Relaxed structures from a DFT study of the fcc Cu(111) / 4 atomic planes of W2N (fcc metal with ordered N in half of its octahedral holes)(001) / fcc Cu(111) junction

They can include metastable forms and reference structures, such as a clean host or a free molecule. Learned potentials proposed many of the starting structures, and made any amorphous part.

The stack (Cu100N12W24), relaxed in r2SCAN under constraints:
136
Lattice="4.3491 0 0 0 12.7165 0 0 0 41" pbc="T T F"
Cu 1.371 0 6.5
Cu 3.545 1.272 6.5
Cu 1.371 2.543 6.5
Cu 3.545 3.815 6.5
Cu 1.371 5.087 6.5
Cu 3.545 6.358 6.5
Cu 1.371 7.63 6.5
Cu 3.545 8.902 6.5
Cu 1.371 10.173 6.5
Cu 3.545 11.445 6.5
Cu 2.836 0 8.565
Cu 0.662 1.272 8.565
Cu 2.836 2.543 8.565
Cu 0.662 3.815 8.565
Cu 2.836 5.087 8.565
Cu 0.662 6.358 8.565
Cu 2.836 7.63 8.565
Cu 0.662 8.902 8.565
Cu 2.836 10.173 8.565
Cu 0.662 11.445 8.565
Cu 2.123 1.271 10.619
Cu 4.302 2.543 10.612
Cu 2.127 3.81 10.62
Cu 4.304 5.087 10.63
Cu 2.127 6.362 10.621
Cu 4.302 7.63 10.612
Cu 2.123 8.902 10.618
Cu 4.304 10.179 10.626
Cu 2.13 11.445 10.638
Cu 4.304 12.712 10.628
Cu 1.422 0.016 12.71
Cu 3.593 1.271 12.661
Cu 1.408 2.543 12.692
Cu 3.591 3.817 12.678
Cu 1.432 5.089 12.685
Cu 3.59 6.362 12.68
Cu 1.408 7.636 12.692
Cu 3.594 8.907 12.658
Cu 1.422 10.162 12.708
Cu 3.587 11.447 12.71
Cu 2.892 2.53 14.715
Cu 0.707 3.854 14.745
Cu 0.707 6.323 14.738
Cu 2.891 7.65 14.716
Cu 0.722 11.448 14.723
Cu 2.913 0.022 14.79
Cu 0.687 1.279 14.82
Cu 2.918 5.09 14.793
Cu 0.684 8.895 14.823
Cu 2.91 10.15 14.784
W 4.074 2.917 17.046
W 4.06 7.2 17.046
N 1.895 2.94 17.121
N 1.882 7.175 17.122
N 1.71 11.416 17.113
W 3.883 11.418 17.059
W 1.828 0.818 17.179
W 1.788 5.057 17.172
W 1.832 9.297 17.18
W 4.029 5.058 18.839
W 4.013 0.82 18.851
W 4.012 9.297 18.851
W 1.749 2.935 19.18
N 3.907 2.941 19.166
W 1.749 7.181 19.182
N 3.91 7.174 19.166
W 1.736 11.416 19.182
N 3.953 11.416 19.183
W 1.77 0.819 20.975
N 3.959 0.814 20.981
W 1.782 5.058 20.961
N 3.916 5.058 20.972
W 1.769 9.298 20.975
N 3.961 9.302 20.981
W 3.859 2.938 21.298
W 3.859 7.177 21.297
W 3.841 11.416 21.316
N 1.63 0.819 23.04
W 1.699 2.942 22.966
N 1.801 5.059 23.024
W 1.701 7.175 22.964
N 1.62 9.297 23.04
W 1.74 11.416 22.992
W 3.803 0.847 23.099
W 3.98 5.057 23.101
W 3.793 9.269 23.099
Cu 2.932 2.539 25.298
Cu 2.928 7.62 25.303
Cu 0.731 1.281 25.394
Cu 0.704 3.792 25.37
Cu 0.701 6.367 25.367
Cu 0.73 8.884 25.392
Cu 2.91 10.209 25.419
Cu 0.697 11.441 25.399
Cu 2.91 12.672 25.427
Cu 2.898 5.082 25.476
Cu 3.612 1.271 27.44
Cu 1.452 2.546 27.433
Cu 1.451 7.619 27.433
Cu 3.611 8.894 27.437
Cu 3.606 3.804 27.48
Cu 1.414 5.082 27.468
Cu 3.607 6.361 27.482
Cu 1.432 10.171 27.463
Cu 3.607 11.44 27.523
Cu 1.432 12.711 27.466
Cu 4.323 0.001 29.537
Cu 2.154 1.267 29.518
Cu 4.329 2.534 29.514
Cu 2.145 3.809 29.529
Cu 4.319 5.08 29.54
Cu 2.145 6.35 29.53
Cu 4.329 7.626 29.514
Cu 2.154 8.892 29.516
Cu 4.323 10.158 29.536
Cu 2.138 11.437 29.541
Cu 0.686 1.265 31.585
Cu 2.861 2.536 31.585
Cu 0.686 3.808 31.585
Cu 2.861 5.08 31.585
Cu 0.686 6.351 31.585
Cu 2.861 7.623 31.585
Cu 0.686 8.895 31.585
Cu 2.861 10.166 31.585
Cu 0.686 11.438 31.585
Cu 2.861 12.71 31.585
Cu 3.57 1.265 33.65
Cu 1.395 2.536 33.65
Cu 3.57 3.808 33.65
Cu 1.395 5.08 33.65
Cu 3.57 6.351 33.65
Cu 1.395 7.623 33.65
Cu 3.57 8.895 33.65
Cu 1.395 10.166 33.65
Cu 3.57 11.438 33.65
Cu 1.395 12.71 33.65

The stack (Cu100N12W24), relaxed in r2SCAN under constraints:
136
Lattice="4.3491 0 0 0 12.7165 0 0 0 41" pbc="T T F"
Cu 1.371 0 6.5
Cu 3.545 1.272 6.5
Cu 1.371 2.543 6.5
Cu 3.545 3.815 6.5
Cu 1.371 5.087 6.5
Cu 3.545 6.358 6.5
Cu 1.371 7.63 6.5
Cu 3.545 8.902 6.5
Cu 1.371 10.173 6.5
Cu 3.545 11.445 6.5
Cu 2.836 0 8.565
Cu 0.662 1.272 8.565
Cu 2.836 2.543 8.565
Cu 0.662 3.815 8.565
Cu 2.836 5.087 8.565
Cu 0.662 6.358 8.565
Cu 2.836 7.63 8.565
Cu 0.662 8.902 8.565
Cu 2.836 10.173 8.565
Cu 0.662 11.445 8.565
Cu 4.305 0 10.632
Cu 2.127 1.276 10.621
Cu 4.302 2.543 10.612
Cu 2.122 3.815 10.619
Cu 4.305 5.091 10.629
Cu 2.131 6.357 10.637
Cu 4.304 7.623 10.622
Cu 2.121 8.9 10.615
Cu 4.301 10.175 10.611
Cu 2.128 11.442 10.623
Cu 3.592 8.901 12.648
Cu 1.434 0.005 12.693
Cu 3.591 1.272 12.68
Cu 1.405 2.548 12.692
Cu 3.592 3.822 12.662
Cu 1.425 5.077 12.709
Cu 3.587 6.361 12.711
Cu 1.418 7.645 12.705
Cu 1.408 10.172 12.687
Cu 3.591 11.447 12.684
Cu 2.892 2.556 14.706
Cu 0.72 6.355 14.729
Cu 2.891 10.149 14.71
Cu 0.709 11.479 14.736
Cu 0.706 1.238 14.758
Cu 0.689 3.816 14.809
Cu 2.913 5.072 14.801
Cu 2.903 7.662 14.773
Cu 0.679 8.912 14.811
Cu 2.921 12.713 14.811
W 4.054 2.261 17.046
N 1.875 2.243 17.125
N 1.683 6.482 17.114
W 3.856 6.482 17.054
N 1.809 10.724 17.117
W 3.986 10.712 17.052
W 1.759 0.126 17.176
W 1.796 4.363 17.181
W 1.81 8.603 17.173
W 3.987 0.125 18.841
W 3.98 8.607 18.847
W 3.986 4.361 18.852
W 1.716 2.244 19.182
N 3.87 2.24 19.167
W 1.702 6.486 19.181
N 3.915 6.487 19.173
W 1.711 10.72 19.18
N 3.887 10.726 19.178
W 1.736 0.126 20.975
N 3.92 0.12 20.975
W 1.749 4.366 20.961
N 3.885 4.364 20.98
W 1.736 8.603 20.975
N 3.926 8.61 20.978
W 3.824 2.243 21.3
W 3.817 6.486 21.299
W 3.812 10.723 21.313
N 1.601 0.126 23.04
W 1.661 2.248 22.967
N 1.762 4.366 23.023
W 1.661 6.482 22.969
N 1.588 8.604 23.039
W 1.704 10.724 22.989
W 3.774 0.149 23.096
W 3.941 4.364 23.105
W 3.761 8.579 23.098
Cu 2.879 1.842 25.305
Cu 2.876 6.923 25.309
Cu 0.677 0.584 25.401
Cu 0.653 3.094 25.37
Cu 0.65 5.67 25.368
Cu 0.677 8.185 25.399
Cu 2.857 9.51 25.418
Cu 0.643 10.743 25.391
Cu 2.857 11.975 25.423
Cu 2.846 4.384 25.475
Cu 3.557 0.572 27.443
Cu 1.398 1.848 27.437
Cu 1.397 6.92 27.436
Cu 3.556 8.197 27.44
Cu 3.553 3.106 27.481
Cu 1.361 4.384 27.468
Cu 3.553 5.663 27.483
Cu 1.378 9.474 27.462
Cu 3.554 10.742 27.521
Cu 1.379 12.012 27.465
Cu 2.1 0.568 29.519
Cu 4.274 1.835 29.516
Cu 2.091 3.111 29.531
Cu 4.266 4.381 29.541
Cu 2.091 5.652 29.531
Cu 4.274 6.927 29.516
Cu 2.1 8.194 29.517
Cu 4.27 9.46 29.537
Cu 2.085 10.739 29.541
Cu 4.269 12.019 29.537
Cu 0.632 0.566 31.586
Cu 2.806 1.837 31.586
Cu 0.632 3.109 31.586
Cu 2.806 4.381 31.586
Cu 0.632 5.652 31.586
Cu 2.806 6.924 31.586
Cu 0.632 8.196 31.586
Cu 2.806 9.467 31.586
Cu 0.632 10.739 31.586
Cu 2.806 12.011 31.586
Cu 3.515 0.566 33.651
Cu 1.341 1.837 33.651
Cu 3.515 3.109 33.651
Cu 1.341 4.381 33.651
Cu 3.515 5.652 33.651
Cu 1.341 6.924 33.651
Cu 3.515 8.196 33.651
Cu 1.341 9.467 33.651
Cu 3.515 10.739 33.651
Cu 1.341 12.011 33.651

The stack (Cu100N12W24), relaxed in r2SCAN under constraints:
136
Lattice="4.3491 0 0 0 12.7165 0 0 0 41" pbc="T T F"
Cu 1.371 0 6.5
Cu 3.545 1.272 6.5
Cu 1.371 2.543 6.5
Cu 3.545 3.815 6.5
Cu 1.371 5.087 6.5
Cu 3.545 6.358 6.5
Cu 1.371 7.63 6.5
Cu 3.545 8.902 6.5
Cu 1.371 10.173 6.5
Cu 3.545 11.445 6.5
Cu 2.836 0 8.565
Cu 0.662 1.272 8.565
Cu 2.836 2.543 8.565
Cu 0.662 3.815 8.565
Cu 2.836 5.087 8.565
Cu 0.662 6.358 8.565
Cu 2.836 7.63 8.565
Cu 0.662 8.902 8.565
Cu 2.836 10.173 8.565
Cu 0.662 11.445 8.565
Cu 4.304 0.002 10.632
Cu 2.129 1.269 10.636
Cu 4.295 2.545 10.62
Cu 2.12 3.815 10.61
Cu 4.294 5.086 10.619
Cu 2.129 6.362 10.635
Cu 4.304 7.628 10.634
Cu 2.124 8.894 10.614
Cu 4.288 10.173 10.609
Cu 2.123 11.453 10.613
Cu 1.407 10.176 12.629
Cu 1.412 0.007 12.709
Cu 3.602 1.282 12.715
Cu 1.407 2.539 12.67
Cu 3.564 3.819 12.681
Cu 1.407 5.097 12.666
Cu 3.599 6.354 12.717
Cu 1.41 7.631 12.713
Cu 3.581 8.907 12.689
Cu 3.582 11.447 12.685
Cu 0.699 3.818 14.672
Cu 0.71 8.945 14.734
Cu 0.711 11.409 14.725
Cu 2.879 0.018 14.753
Cu 2.855 2.528 14.779
Cu 2.851 5.102 14.783
Cu 0.728 6.355 14.844
Cu 2.879 7.619 14.756
Cu 2.845 10.177 14.756
Cu 0.733 1.276 14.851
W 1.779 3.783 17.045
N 3.949 3.786 17.13
W 1.598 7.999 17.052
N 3.775 8.025 17.112
W 1.618 12.289 17.056
N 3.794 12.264 17.11
W 3.852 1.668 17.183
W 3.853 5.903 17.184
W 3.896 10.145 17.161
W 1.654 10.145 18.836
W 1.664 1.663 18.852
W 1.658 5.906 18.853
N 1.726 3.784 19.17
W 3.938 3.784 19.191
N 1.767 8.032 19.169
W 3.923 8.027 19.176
N 1.761 12.257 19.179
W 3.926 12.263 19.176
N 1.716 1.658 20.982
W 3.907 1.663 20.975
N 1.755 5.907 20.981
W 3.893 5.907 20.96
N 1.719 10.15 20.972
W 3.905 10.143 20.976
W 1.823 3.784 21.298
W 1.817 8.027 21.299
W 1.828 12.261 21.316
N 4.049 1.665 23.039
W 3.979 3.787 22.967
N 3.881 5.904 23.021
W 3.976 8.022 22.968
N 4.044 10.143 23.043
W 3.934 12.262 22.991
W 1.877 1.694 23.1
W 1.702 5.907 23.106
W 1.871 10.118 23.095
Cu 2.743 3.366 25.301
Cu 2.742 8.444 25.301
Cu 2.763 0.778 25.423
Cu 0.594 2.104 25.394
Cu 0.621 4.618 25.371
Cu 0.62 7.191 25.372
Cu 0.594 9.706 25.394
Cu 2.762 11.03 25.422
Cu 0.627 12.263 25.4
Cu 2.774 5.906 25.482
Cu 2.062 2.092 27.439
Cu 4.221 3.367 27.434
Cu 4.221 8.44 27.434
Cu 2.061 9.716 27.44
Cu 4.241 0.816 27.465
Cu 2.065 4.625 27.484
Cu 4.259 5.904 27.471
Cu 2.066 7.183 27.484
Cu 4.24 10.992 27.465
Cu 2.066 12.262 27.523
Cu 1.349 0.828 29.538
Cu 3.518 2.095 29.518
Cu 1.344 3.361 29.516
Cu 3.528 4.636 29.532
Cu 1.354 5.907 29.542
Cu 3.528 7.178 29.531
Cu 1.343 8.453 29.516
Cu 3.518 9.72 29.518
Cu 1.349 10.985 29.537
Cu 3.534 12.265 29.542
Cu 2.812 0.821 31.586
Cu 0.637 2.092 31.586
Cu 2.812 3.364 31.586
Cu 0.637 4.636 31.586
Cu 2.812 5.907 31.586
Cu 0.637 7.179 31.586
Cu 2.812 8.451 31.586
Cu 0.637 9.722 31.586
Cu 2.812 10.994 31.586
Cu 0.637 12.266 31.586
Cu 4.277 0.821 33.651
Cu 2.103 2.092 33.651
Cu 4.277 3.364 33.651
Cu 2.103 4.636 33.651
Cu 4.277 5.907 33.651
Cu 2.103 7.179 33.651
Cu 4.277 8.451 33.651
Cu 2.103 9.722 33.651
Cu 4.277 10.994 33.651
Cu 2.103 12.266 33.651

The stack (Cu100N12W24), relaxed in r2SCAN under constraints:
136
Lattice="4.3491 0 0 0 12.7165 0 0 0 41" pbc="T T F"
Cu 1.371 0 6.5
Cu 3.545 1.272 6.5
Cu 1.371 2.543 6.5
Cu 3.545 3.815 6.5
Cu 1.371 5.087 6.5
Cu 3.545 6.358 6.5
Cu 1.371 7.63 6.5
Cu 3.545 8.902 6.5
Cu 1.371 10.173 6.5
Cu 3.545 11.445 6.5
Cu 2.836 0 8.565
Cu 0.662 1.272 8.565
Cu 2.836 2.543 8.565
Cu 0.662 3.815 8.565
Cu 2.836 5.087 8.565
Cu 0.662 6.358 8.565
Cu 2.836 7.63 8.565
Cu 0.662 8.902 8.565
Cu 2.836 10.173 8.565
Cu 0.662 11.445 8.565
Cu 2.122 1.273 10.622
Cu 4.301 2.546 10.616
Cu 2.122 3.814 10.622
Cu 4.296 5.088 10.613
Cu 2.122 6.362 10.621
Cu 4.301 7.63 10.617
Cu 2.123 8.903 10.623
Cu 4.3 10.179 10.621
Cu 2.123 11.446 10.632
Cu 4.3 12.712 10.62
Cu 1.404 0.02 12.709
Cu 3.58 1.275 12.662
Cu 1.417 2.545 12.7
Cu 3.586 3.821 12.681
Cu 1.395 5.094 12.686
Cu 3.584 6.365 12.678
Cu 1.417 7.64 12.701
Cu 3.58 8.911 12.667
Cu 1.403 10.166 12.709
Cu 3.591 11.451 12.706
Cu 4.28 2.532 14.728
Cu 2.12 3.861 14.744
Cu 4.278 7.653 14.727
Cu 2.107 11.45 14.719
Cu 4.266 0.03 14.787
Cu 2.14 1.285 14.837
Cu 4.26 5.093 14.791
Cu 2.119 6.329 14.755
Cu 2.137 8.908 14.834
Cu 4.263 10.163 14.794
N 0.926 3.019 17.125
W 3.098 2.992 17.052
N 0.913 7.255 17.124
W 3.086 7.276 17.055
N 1.087 11.495 17.125
W 3.266 11.491 17.058
W 0.969 0.896 17.182
W 1.018 5.137 17.176
W 0.977 9.375 17.186
W 3.13 5.136 18.845
W 3.133 0.898 18.857
W 3.141 9.371 18.858
W 1.054 3.015 19.185
N 3.24 3.022 19.175
N 3.24 7.25 19.18
W 1.053 7.256 19.186
W 1.066 11.494 19.19
N 3.201 11.493 19.179
W 1.019 0.896 20.973
N 3.232 0.898 20.983
W 1.031 5.134 20.977
N 3.202 5.14 20.98
W 1.033 9.375 20.976
N 3.189 9.369 20.99
W 3.296 3.019 21.305
W 3.303 7.254 21.317
W 3.301 11.492 21.306
N 1.001 0.895 23.039
W 1.118 3.015 22.98
N 1.141 5.137 23.04
W 1.069 7.255 22.985
N 1.185 9.372 23.036
W 1.108 11.493 22.978
W 3.172 0.897 23.104
W 3.317 5.114 23.106
W 3.363 9.395 23.112
Cu 4.298 3.36 25.326
Cu 4.308 10.984 25.334
Cu 4.333 0.807 25.442
Cu 2.173 2.107 25.379
Cu 2.161 4.603 25.435
Cu 4.322 5.932 25.421
Cu 2.182 7.165 25.367
Cu 4.322 8.402 25.403
Cu 2.163 9.725 25.437
Cu 2.18 12.24 25.364
Cu 2.851 0.812 27.457
Cu 0.687 2.098 27.454
Cu 2.862 3.352 27.503
Cu 0.677 4.622 27.464
Cu 2.857 5.897 27.482
Cu 0.698 7.171 27.474
Cu 2.858 8.441 27.483
Cu 0.675 9.716 27.46
Cu 2.862 10.989 27.495
Cu 0.692 12.244 27.454
Cu 4.32 0.816 29.531
Cu 2.143 2.083 29.542
Cu 4.322 3.36 29.541
Cu 2.143 4.634 29.547
Cu 4.321 5.901 29.541
Cu 2.148 7.175 29.549
Cu 4.321 8.449 29.54
Cu 2.142 9.717 29.545
Cu 4.321 10.99 29.539
Cu 2.144 12.266 29.542
Cu 1.434 0.817 31.597
Cu 3.609 2.089 31.597
Cu 1.434 3.361 31.597
Cu 3.609 4.632 31.597
Cu 1.434 5.904 31.597
Cu 3.609 7.176 31.597
Cu 1.434 8.447 31.597
Cu 3.609 9.719 31.597
Cu 1.434 10.99 31.597
Cu 3.609 12.262 31.597
Cu 2.899 0.817 33.662
Cu 0.725 2.089 33.662
Cu 2.899 3.361 33.662
Cu 0.725 4.632 33.662
Cu 2.899 5.904 33.662
Cu 0.725 7.176 33.662
Cu 2.899 8.447 33.662
Cu 0.725 9.719 33.662
Cu 2.899 10.991 33.662
Cu 0.725 12.262 33.662

The stack (Cu99N12W24), relaxed in r2SCAN under constraints:
135
Lattice="4.3491 0 0 0 12.7165 0 0 0 41" pbc="T T F"
Cu 1.371 0 6.5
Cu 3.545 1.272 6.5
Cu 1.371 2.543 6.5
Cu 3.545 3.815 6.5
Cu 1.371 5.087 6.5
Cu 3.545 6.358 6.5
Cu 1.371 7.63 6.5
Cu 3.545 8.902 6.5
Cu 1.371 10.173 6.5
Cu 3.545 11.445 6.5
Cu 2.836 0 8.565
Cu 0.662 1.272 8.565
Cu 2.836 2.543 8.565
Cu 0.662 3.815 8.565
Cu 2.836 5.087 8.565
Cu 0.662 6.358 8.565
Cu 2.836 7.63 8.565
Cu 0.662 8.902 8.565
Cu 2.836 10.173 8.565
Cu 0.662 11.445 8.565
Cu 2.119 1.273 10.62
Cu 4.293 2.545 10.609
Cu 2.12 3.815 10.621
Cu 4.304 5.09 10.638
Cu 2.13 6.356 10.634
Cu 4.298 7.621 10.614
Cu 2.112 8.902 10.608
Cu 4.297 10.182 10.614
Cu 2.129 11.448 10.634
Cu 4.303 12.714 10.635
Cu 3.58 8.904 12.626
Cu 1.423 0.011 12.719
Cu 3.579 1.268 12.665
Cu 1.387 2.548 12.679
Cu 3.581 3.826 12.67
Cu 1.427 5.084 12.721
Cu 3.586 6.357 12.716
Cu 1.405 7.633 12.685
Cu 1.406 10.176 12.684
Cu 3.585 11.453 12.713
Cu 2.869 2.544 14.669
Cu 2.883 7.671 14.728
Cu 0.671 8.902 14.742
Cu 2.883 10.135 14.726
Cu 2.9 0.011 14.849
Cu 0.672 1.264 14.78
Cu 0.676 3.834 14.78
Cu 0.703 6.347 14.765
Cu 0.703 11.46 14.761
Cu 2.903 5.084 14.864
W 3.924 2.583 17.05
W 3.744 11.078 17.045
N 1.744 2.575 17.137
N 1.579 6.809 17.118
W 3.752 6.769 17.058
N 1.572 11.05 17.095
W 1.656 0.461 17.182
W 1.651 4.689 17.189
W 1.694 8.925 17.158
W 3.81 0.453 18.845
W 3.798 8.928 18.828
W 3.797 4.692 18.873
W 1.74 2.584 19.2
N 3.878 2.575 19.177
W 1.728 6.801 19.184
N 3.918 6.814 19.177
W 1.724 11.05 19.161
N 3.916 11.043 19.16
W 1.705 8.934 20.949
W 1.708 0.446 20.951
N 3.865 0.447 20.968
W 1.698 4.693 21.023
N 3.898 4.693 21.025
N 3.874 8.933 20.958
W 3.992 2.575 21.3
W 3.986 6.81 21.302
W 3.977 11.048 21.295
N 1.858 0.445 23.016
W 1.792 2.556 22.968
W 1.791 6.827 22.97
N 1.832 8.938 23.017
W 1.725 11.049 22.962
W 4.033 0.485 23.081
N 1.699 4.689 23.119
W 3.922 4.696 23.129
W 4.004 8.899 23.077
Cu 0.467 2.141 25.232
Cu 0.445 7.162 25.22
Cu 2.671 0.867 25.345
Cu 2.726 3.396 25.323
Cu 2.701 5.905 25.325
Cu 2.661 8.427 25.35
Cu 0.485 9.775 25.389
Cu 2.692 11.005 25.382
Cu 0.488 12.236 25.376
Cu 1.204 3.395 27.316
Cu 3.4 4.652 27.335
Cu 1.198 5.91 27.318
Cu 1.182 0.864 27.376
Cu 3.376 2.129 27.398
Cu 3.372 7.17 27.4
Cu 1.179 8.436 27.38
Cu 3.353 9.718 27.42
Cu 1.192 11.01 27.432
Cu 3.356 12.299 27.417
Cu 1.905 2.113 29.446
Cu 4.093 3.386 29.43
Cu 1.915 4.649 29.412
Cu 4.093 5.91 29.432
Cu 1.904 7.183 29.448
Cu 4.078 0.843 29.459
Cu 4.076 8.453 29.46
Cu 1.892 9.722 29.459
Cu 4.065 11.007 29.454
Cu 1.894 12.292 29.459
Cu 2.614 0.833 31.503
Cu 0.439 2.104 31.503
Cu 2.614 3.376 31.503
Cu 0.439 4.648 31.503
Cu 2.614 5.919 31.503
Cu 0.439 7.191 31.503
Cu 2.614 8.463 31.503
Cu 0.439 9.734 31.503
Cu 2.614 11.006 31.503
Cu 0.439 12.278 31.503
Cu 1.148 0.833 33.568
Cu 3.323 2.104 33.568
Cu 1.148 3.376 33.568
Cu 3.323 4.648 33.568
Cu 1.148 5.919 33.568
Cu 3.323 7.191 33.568
Cu 1.148 8.463 33.568
Cu 3.323 9.734 33.568
Cu 1.148 11.006 33.568
Cu 3.323 12.278 33.568

One of the parted halves (Cu50N12W24), relaxed in r2SCAN with the first 20 atoms held:
86
Lattice="4.3491 0 0 0 12.7165 0 0 0 41" pbc="T T F"
Cu 1.371 0 6.5
Cu 3.545 1.272 6.5
Cu 1.371 2.543 6.5
Cu 3.545 3.815 6.5
Cu 1.371 5.087 6.5
Cu 3.545 6.358 6.5
Cu 1.371 7.63 6.5
Cu 3.545 8.902 6.5
Cu 1.371 10.173 6.5
Cu 3.545 11.445 6.5
Cu 2.836 0 8.565
Cu 0.662 1.272 8.565
Cu 2.836 2.543 8.565
Cu 0.662 3.815 8.565
Cu 2.836 5.087 8.565
Cu 0.662 6.358 8.565
Cu 2.836 7.63 8.565
Cu 0.662 8.902 8.565
Cu 2.836 10.173 8.565
Cu 0.662 11.445 8.565
Cu 2.12 1.274 10.62
Cu 4.296 2.545 10.612
Cu 2.123 3.814 10.621
Cu 4.304 5.089 10.635
Cu 2.128 6.359 10.629
Cu 4.298 7.626 10.612
Cu 2.116 8.904 10.611
Cu 4.3 10.183 10.617
Cu 2.129 11.448 10.636
Cu 4.303 12.715 10.633
Cu 3.584 8.91 12.635
Cu 1.424 0.014 12.715
Cu 3.585 1.27 12.667
Cu 1.395 2.549 12.684
Cu 3.588 3.828 12.675
Cu 1.432 5.087 12.709
Cu 3.588 6.362 12.701
Cu 1.405 7.639 12.683
Cu 1.41 10.174 12.694
Cu 3.587 11.453 12.713
Cu 2.881 2.547 14.681
Cu 0.708 6.343 14.746
Cu 2.884 7.67 14.716
Cu 2.886 10.143 14.747
Cu 2.905 0.016 14.835
Cu 0.683 1.271 14.788
Cu 0.694 3.845 14.776
Cu 0.67 8.902 14.771
Cu 0.707 11.463 14.751
Cu 2.914 5.096 14.85
W 3.976 2.655 17.046
N 1.794 2.661 17.139
N 1.653 6.897 17.114
W 3.83 6.887 17.055
N 1.604 11.139 17.108
W 3.779 11.151 17.058
W 1.692 0.545 17.196
W 1.681 4.774 17.198
W 1.722 9.018 17.177
W 3.894 0.546 18.832
W 3.895 4.774 18.83
W 3.892 9.017 18.822
W 1.596 2.659 19.187
N 3.745 2.66 19.171
W 1.595 6.903 19.175
N 3.781 6.9 19.178
W 1.594 11.134 19.172
N 3.796 11.135 19.18
N 3.776 0.539 20.989
N 3.775 4.781 20.988
N 3.781 9.019 20.985
W 1.613 0.537 21.093
W 1.613 4.782 21.092
W 1.615 9.019 21.093
W 3.719 2.66 21.311
W 3.714 6.899 21.311
W 3.712 11.136 21.311
W 1.558 2.659 22.912
W 1.557 6.899 22.917
W 1.556 11.137 22.918
W 3.762 0.539 23.022
W 3.763 4.78 23.021
W 3.759 9.017 23.02
N 1.587 0.54 23.307
N 1.587 4.779 23.306
N 1.584 9.018 23.309

One of the parted halves (Cu50), relaxed in r2SCAN with the first 20 atoms held:
50
Lattice="4.3491 0 0 0 12.7165 0 0 0 41" pbc="T T F"
Cu 0.686 1.265 31.585
Cu 2.861 2.536 31.585
Cu 0.686 3.808 31.585
Cu 2.861 5.08 31.585
Cu 0.686 6.351 31.585
Cu 2.861 7.623 31.585
Cu 0.686 8.895 31.585
Cu 2.861 10.166 31.585
Cu 0.686 11.438 31.585
Cu 2.861 12.71 31.585
Cu 3.57 1.265 33.65
Cu 1.395 2.536 33.65
Cu 3.57 3.808 33.65
Cu 1.395 5.08 33.65
Cu 3.57 6.351 33.65
Cu 1.395 7.623 33.65
Cu 3.57 8.895 33.65
Cu 1.395 10.166 33.65
Cu 3.57 11.438 33.65
Cu 1.395 12.71 33.65
Cu 2.908 0.001 25.42
Cu 0.733 1.273 25.421
Cu 2.907 2.544 25.422
Cu 0.731 3.816 25.421
Cu 2.906 5.089 25.42
Cu 0.732 6.36 25.422
Cu 2.907 7.632 25.422
Cu 0.734 8.903 25.423
Cu 2.908 10.175 25.423
Cu 0.733 11.446 25.423
Cu 3.618 1.271 27.464
Cu 1.443 2.543 27.465
Cu 3.618 3.816 27.463
Cu 1.445 5.087 27.464
Cu 3.62 6.358 27.465
Cu 1.446 7.629 27.465
Cu 3.62 8.901 27.466
Cu 1.445 10.172 27.465
Cu 3.619 11.444 27.465
Cu 1.444 12.715 27.464
Cu 2.153 1.267 29.525
Cu 4.326 2.54 29.525
Cu 2.151 3.811 29.524
Cu 4.327 5.084 29.525
Cu 2.152 6.353 29.526
Cu 4.327 7.626 29.526
Cu 2.152 8.897 29.526
Cu 4.328 10.17 29.525
Cu 2.153 11.441 29.525
Cu 4.328 12.713 29.525
